Relaxed structures: Cu5Sn4 with Zn on 2 of 12 Sn sites

The cell and atoms relaxed within their starting symmetry. The learned potential PET-MAD chose the sites of any additives.

The crystal (Cu15Sn10Zn2), relaxed in r2SCAN:
{"group": "C2", "cell": {"a": 12.433, "b": 7.207, "c": 10.09, "beta": 90.24}, "sites": [["Cu", "2a", 0, 0.6835, 0], ["Cu", "4c", 0.0044, 0.9978, 0.8734], ["Cu", "4c", 0.0067, 0.0139, 0.6233], ["Cu", "4c", 0.1565, 0.539, 0.8722], ["Cu", "4c", 0.1602, 0.847, 0.7472], ["Cu", "4c", 0.1637, 0.5232, 0.1274], ["Cu", "4c", 0.1648, 0.5339, 0.6239], ["Cu", "4c", 0.171, 0.5144, 0.375], ["Sn", "2a", 0, 0.3253, 0], ["Sn", "2b", 0, 0.357, 0.5], ["Sn", "4c", 0.1523, 0.1822, 0.2498], ["Sn", "4c", 0.1639, 0.2107, 0.7504], ["Sn", "4c", 0.1657, 0.8511, 0.4793], ["Sn", "4c", 0.1801, 0.8655, 0.0176], ["Zn", "4c", 0.0125, 0.6722, 0.2641]]}
